Relaxed crystal structures

Ta2Nb3C4F (C2/m), no spin, relaxed in r2SCAN:
{"group": "C2/m", "cell": {"a": 10.769, "b": 3.178, "c": 8.1, "beta": 121.83}, "sites": [["Ta", "4i", 0.3818, 0, 0.6309], ["Nb", "2a", 0, 0, 0], ["Nb", "4i", 0.2151, 0, 0.8237], ["C", "4i", 0.2135, 0, 0.3039], ["C", "4i", 0.4049, 0, 0.1079], ["F", "2c", 0, 0, 0.5]]}

Ta2Nb3C4F (Cm), no spin, relaxed in r2SCAN:
{"group": "Cm", "cell": {"a": 10.724, "b": 3.17, "c": 8.074, "beta": 121.39}, "sites": [["Nb", "2a", 0.3818, 0, 0.6309], ["Nb", "2a", 0.6214, 0, 0.3769], ["Ta", "2a", 0.0055, 0, 0.005], ["Ta", "2a", 0.2188, 0, 0.8306], ["Nb", "2a", 0.7907, 0, 0.1839], ["C", "2a", 0.2147, 0, 0.3041], ["C", "2a", 0.7901, 0, 0.7091], ["C", "2a", 0.4092, 0, 0.1086], ["C", "2a", 0.599, 0, 0.8988], ["F", "2a", 0.0026, 0, 0.5174]]}

Ta2Nb3C4P (R-3m), no spin, relaxed in r2SCAN:
{"group": "R-3m", "cell": {"a": 3.207, "c": 41.155}, "sites": [["P", "3a", 0, 0, 0], ["Ta", "6c", 0, 0, 0.712], ["C", "6c", 0, 0, 0.4053], ["Nb", "6c", 0, 0, 0.1038], ["C", "6c", 0, 0, 0.8025], ["Nb", "3b", 0, 0, 0.5]]}
